Relaxed surfaces of Pb2Sr5CaO8 (I-42m)

Miller indices refer to the conventional cell with roughly a = 10.3 Å, c = 10.3 Å. A slab's termination, or an adsorbate's site, needn't be the most stable one. Unless it was free, the lattice is the bulk crystal's, which may come from another functional.

A (100) slab (4 Ca, 32 O, 8 Pb and 20 Sr atoms), relaxed in r2SCAN with the first 32 atoms held:
64
Lattice="10.2848 0 0 0 10.2842 0 0 0 23.5118" pbc="T T F"
O 7.609 2.587 10.083
O 2.676 7.697 10.083
O 0 0 10.376
Sr 2.604 0 10.376
O 5.142 0 10.376
Sr 7.681 0 10.376
Sr 0 2.574 10.376
Ca 5.142 2.571 10.376
O 0 5.142 10.376
Sr 2.601 5.142 10.376
O 5.142 5.142 10.376
Sr 7.684 5.142 10.376
Sr 0 7.71 10.376
Ca 5.142 7.713 10.376
O 2.676 2.587 10.669
O 7.609 7.697 10.669
O 5.436 2.555 12.842
O 4.849 7.729 12.842
Sr 5.142 0 12.917
Pb 7.737 2.58 12.924
O 7.729 4.874 12.932
Sr 5.142 5.142 12.914
O 2.556 5.41 12.932
Pb 2.548 7.705 12.924
Sr 0 0 12.98
O 2.587 0.268 12.963
Pb 2.595 2.562 12.971
Sr 0 5.142 12.977
Pb 7.69 7.722 12.971
O 7.698 10.017 12.963
O 0.293 2.587 13.052
O 9.991 7.697 13.052
Pb 2.685 2.645 7.519
Pb 7.6 7.64 7.519
Sr 0 0 7.822
Pb 7.794 2.459 7.785
Sr 0 5.142 7.831
Pb 2.491 7.825 7.785
Sr 5.142 0 7.886
O 7.723 0.206 7.947
O 2.56 4.794 7.944
Sr 5.142 5.142 7.909
O 7.724 5.49 7.944
O 2.561 10.079 7.947
O 10.067 2.563 7.978
O 0.218 7.721 7.978
O 4.816 2.561 8.1
O 5.469 7.723 8.1
O 7.783 2.565 15.319
O 2.502 7.719 15.319
O 0 0 15.392
O 5.142 0 15.391
Ca 0.086 2.571 15.361
Sr 5.135 2.568 15.406
O 0 5.142 15.396
O 5.142 5.142 15.374
Sr 5.15 7.716 15.406
Ca 10.199 7.714 15.361
Sr 2.521 0.041 15.507
Sr 2.519 5.133 15.48
Sr 7.765 5.151 15.48
Sr 7.764 10.243 15.507
O 2.425 2.563 15.695
O 7.859 7.721 15.695

A (001) slab (4 Ca, 32 O, 8 Pb and 20 Sr atoms), relaxed in r2SCAN with the first 32 atoms held:
64
Lattice="10.2848 0 0 0 10.2848 0 0 0 23.3966" pbc="T T F"
O 7.729 2.556 10.019
O 2.556 7.729 10.019
O 0 0 10.287
Sr 2.601 0 10.287
O 5.142 0 10.287
Sr 7.684 0 10.287
Sr 5.142 2.538 10.287
Sr 0 2.601 10.287
O 0 5.142 10.287
Sr 2.538 5.142 10.287
O 5.142 5.142 10.287
Sr 7.747 5.142 10.287
Sr 0 7.684 10.287
Sr 5.142 7.747 10.287
O 2.556 2.556 10.554
O 7.729 7.729 10.554
O 7.609 0.293 12.842
Pb 2.548 2.548 12.849
O 9.991 2.676 12.842
O 0.293 7.609 12.842
Pb 7.737 7.737 12.849
O 2.676 9.991 12.842
Sr 0 0 12.855
Ca 5.142 0 12.858
O 4.849 2.466 12.874
Pb 7.69 2.595 12.866
O 2.466 4.849 12.874
Ca 0 5.142 12.858
Sr 5.142 5.142 12.861
O 7.818 5.436 12.874
Pb 2.595 7.69 12.866
O 5.436 7.818 12.874
Pb 2.504 2.504 7.301
Pb 7.78 7.78 7.301
Pb 7.621 2.664 7.692
Pb 2.664 7.621 7.692
Sr 0 0 7.795
Sr 5.142 5.142 7.756
Ca 5.142 0 7.893
O 2.665 0.368 7.86
O 5.355 2.508 7.865
O 0.368 2.665 7.86
O 7.777 4.93 7.865
Ca 0 5.142 7.893
O 2.508 5.355 7.865
O 9.916 7.62 7.86
O 4.93 7.777 7.865
O 7.62 9.916 7.86
O 0 0 15.242
O 5.142 0 15.182
O 0 5.142 15.182
Sr 2.592 0.015 15.339
Sr 0.015 2.592 15.339
O 7.711 2.574 15.275
O 5.142 5.142 15.256
O 2.574 7.711 15.275
Sr 10.269 7.693 15.339
Sr 7.693 10.269 15.339
Sr 5.086 2.553 15.369
Sr 2.553 5.086 15.369
Sr 7.732 5.198 15.369
Sr 5.198 7.732 15.369
O 2.581 2.581 15.657
O 7.703 7.703 15.657

A (310) slab (8 Ca, 64 O, 16 Pb and 40 Sr atoms), relaxed in r2SCAN with the first 42 atoms held:
128
Lattice="10.2842 0 0 -5.1421 16.2617 0 0 0 28.4691" pbc="T T F"
O 7.729 7.311 12.107
O 0 4.879 12.608
Ca 2.571 4.879 12.608
O 5.142 4.879 12.608
Ca 7.713 4.879 12.608
Pb -2.562 12.979 12.593
O -0.268 12.99 12.599
Pb 2.58 13.039 12.623
O 4.874 13.029 12.618
O 7.729 2.446 13.11
Sr 0 2.468 13.412
Sr 5.142 2.471 13.411
Sr 0 10.58 13.45
O 2.555 10.882 13.428
Sr 5.142 10.581 13.453
O -2.555 10.325 13.614
O 2.555 2.631 13.667
O 0 0 14.235
Sr 2.568 0 14.235
O 5.142 0 14.235
Sr 7.716 0 14.235
O 0.268 8.141 14.215
Pb 2.562 8.146 14.205
O 5.41 8.121 14.254
Pb 7.705 8.116 14.264
O -2.587 13.63 14.802
O 2.587 5.937 14.855
O 7.697 5.38 15.041
Sr 0 5.681 15.016
Sr 5.142 5.682 15.019
Sr 0 13.791 15.058
Sr 5.142 13.794 15.057
O 2.587 13.816 15.359
Pb 7.722 3.222 15.846
O -0.268 3.233 15.851
Pb 2.58 3.282 15.876
O 4.874 3.272 15.87
Ca -2.571 11.383 15.861
O 0 11.383 15.861
Ca 2.571 11.383 15.861
O 5.142 11.383 15.861
O 2.587 8.951 16.362
Pb -2.605 11.15 7.731
Sr 7.716 2.86 7.819
Sr 2.583 3.025 7.911
O 5.604 11.127 7.891
O 5.151 2.943 7.962
O -0.03 2.958 7.981
O 7.705 0.499 8.39
Sr 5.092 8.923 8.545
Sr 5.167 0.642 8.592
Sr -0.005 0.65 8.628
Sr 0.054 8.772 8.646
O -2.476 9.073 8.698
O 2.586 0.695 8.766
Pb 7.772 6.366 8.849
O 2.555 8.722 8.828
Pb 2.764 6.545 9.249
O -0.417 6.63 9.476
O 5.026 6.614 9.486
Ca 2.518 14.729 9.524
O 0.091 14.646 9.568
Ca -2.616 14.654 9.557
O 5.295 14.66 9.555
O -2.451 12.263 9.695
Sr 5.102 12.272 9.96
Sr 0.002 4.13 10.093
Sr 5.172 4.121 10.087
O 7.691 4.493 10.073
Sr 0.024 12.322 10.193
O 2.581 3.774 10.273
O 2.55 12.4 10.33
O 0.025 9.792 10.914
O 0.295 1.577 11.035
Pb 2.553 1.611 10.999
O 5.427 1.6 10.995
Pb 7.695 1.656 10.957
Sr -2.585 9.752 11.03
O 5.14 9.759 11
Sr 2.598 9.865 10.97
O 2.534 6.942 11.431
O 2.604 15.743 11.641
Sr -0.008 7.263 11.815
Sr 5.149 7.29 11.825
O -2.565 15.151 11.848
Sr 5.142 15.426 11.832
Sr 0.005 15.477 11.833
Sr 0.004 0.817 16.637
Sr 5.142 0.771 16.644
O 2.572 1.106 16.599
Sr 0.011 8.953 16.636
Sr 5.124 8.973 16.641
O 7.734 0.515 16.804
O -2.616 9.262 17.009
O -0.004 6.528 17.476
Sr 2.554 6.523 17.455
Sr 7.731 6.459 17.5
O 5.154 6.503 17.565
Pb -2.586 14.637 17.681
Pb 2.567 14.625 17.71
O 5.367 14.623 17.733
O 0.219 14.63 17.755
O -2.558 12.37 17.96
O 7.687 3.929 18.1
O 2.532 11.689 18.151
Sr -0.009 12.106 18.22
Sr 5.2 12.099 18.214
Sr 5.167 3.987 18.265
Sr -0.035 4.05 18.493
O 2.686 4.077 18.751
O 0.069 1.625 18.917
O 5.173 1.644 18.907
Ca 7.727 1.638 18.861
Ca 2.566 1.673 18.888
O -0.131 9.731 18.974
O 4.76 9.731 18.997
Pb -2.42 9.778 19.189
Pb 2.619 10.02 19.556
O 7.686 7.569 19.654
O -2.535 15.817 19.701
O 2.667 7.237 19.775
Sr 5.187 7.563 19.834
Sr -0.071 7.401 19.932
Sr 0.086 15.799 19.932
Sr 5.129 15.788 19.918
O 2.59 15.979 19.922
O 0.452 5.19 20.563
Pb 2.53 5.175 20.735

A (301) slab (8 Ca, 64 O, 16 Pb and 40 Sr atoms), relaxed in r2SCAN with the first 44 atoms held:
128
Lattice="10.2848 0 0 -5.1424 16.2608 0 0 0 28.6181" pbc="T T F"
O 2.587 15.189 11.94
O 2.466 7.396 12.153
O 0.293 12.961 12.588
O 0 4.879 12.683
Sr 2.541 4.879 12.683
O 5.142 4.879 12.683
Sr 7.744 4.879 12.683
Pb -2.548 13.008 12.708
Pb 2.595 13.01 12.658
O 5.436 13.057 12.777
O 2.466 2.362 13.213
O -2.556 10.829 13.426
Ca 0 2.44 13.496
Sr 5.142 2.443 13.495
Sr 0 10.561 13.467
Sr 5.142 10.581 13.527
O 2.556 10.321 13.595
O 7.818 2.547 13.769
O -0.293 8.113 14.205
O 0 0.001 14.309
Sr 2.538 0.001 14.309
O 5.142 0.001 14.309
Sr 7.747 0.001 14.309
Pb 2.548 8.147 14.329
Pb 7.69 8.115 14.289
O 4.849 8.149 14.413
O 2.676 13.715 14.849
O 7.698 5.941 15.023
Sr 0 5.681 15.091
Sr 0 13.819 15.123
Ca 5.142 13.822 15.122
O 2.587 5.433 15.192
Sr 5.142 5.701 15.151
O -2.676 13.9 15.405
O 0.293 3.205 15.841
Pb 2.595 3.253 15.91
Sr -2.601 11.383 15.935
O 0 11.383 15.935
Sr 2.601 11.383 15.935
O 5.142 11.383 15.935
O 5.436 3.301 16.03
Pb 7.737 3.252 15.96
O -2.676 8.866 16.465
O 7.729 1.072 16.678
Pb 2.564 11.082 7.795
Sr 2.624 2.902 7.856
Sr 7.673 3.004 7.945
O 5.16 2.843 8.085
O 0.037 2.956 8.058
O 4.637 11.16 8.065
O 2.713 0.616 8.452
Sr 5.199 8.927 8.62
O 2.485 9.002 8.729
Sr 0.024 0.712 8.769
O 7.669 0.761 8.842
O -2.567 8.749 8.829
Sr -0.075 8.812 8.765
Ca 5.084 0.759 8.861
Pb 2.441 6.401 8.859
Pb 7.567 6.586 9.312
Sr -2.525 14.639 9.415
Sr 2.528 14.587 9.466
O 5.302 6.628 9.596
O -0.006 14.631 9.629
O 5.124 14.637 9.613
O 0.42 6.68 9.681
O 2.22 12.077 9.782
O 2.605 4.475 9.994
Sr 5.115 4.143 10.136
Sr 5.249 12.226 10.108
Sr -0.002 4.142 10.154
O 7.704 3.774 10.273
O -2.444 12.285 10.434
Ca -0.036 12.343 10.386
Pb 2.553 1.617 11.045
O -0.027 9.811 10.997
O 4.843 1.6 11.084
Pb 7.729 1.626 11.074
Sr -2.559 9.791 11.054
Sr 2.54 9.778 11.066
O 5.146 9.758 11.086
O -0.294 1.625 11.215
O 7.889 7.101 11.464
O -2.592 15.725 11.733
Ca 0.029 7.263 11.892
Sr 5.091 7.334 11.904
Sr 5.15 15.423 11.924
Sr -0.011 15.461 11.902
Sr 0.013 0.803 16.703
Sr 5.137 0.802 16.709
Sr -0.052 8.919 16.704
Ca 5.171 8.957 16.721
O 2.562 0.543 16.9
O 2.759 9.145 17.132
O 0.005 6.517 17.536
Sr 2.588 6.516 17.566
O 5.123 6.496 17.617
Sr 7.685 6.509 17.561
Pb 2.557 14.611 17.772
O 4.923 14.606 17.755
Pb -2.561 14.656 17.796
O -0.199 14.653 17.798
O 2.694 4.028 18.14
Ca 5.108 3.977 18.214
O 2.552 12.38 18.188
Sr 5.093 12.08 18.299
O -2.527 11.707 18.382
Sr 0.002 12.095 18.374
Sr 0.091 4.082 18.483
O 7.357 4.236 18.815
O 5.529 9.662 18.937
O -0.022 1.595 19.041
O 5.126 1.676 18.993
O 0.166 9.696 19.005
Sr 2.584 1.723 19.147
Sr 7.674 1.748 19.127
Pb 2.455 9.731 19.289
Pb -2.675 9.975 19.688
O 2.582 7.532 19.791
O 2.457 15.68 19.81
Ca -0.08 15.796 19.798
O 7.622 7.273 19.897
Sr 5.079 7.52 19.868
Sr 5.135 15.69 19.941
Sr 0.073 7.379 20.006
O -2.4 15.799 20.016
O -0.493 5.133 20.524
Pb 7.716 5.217 20.819
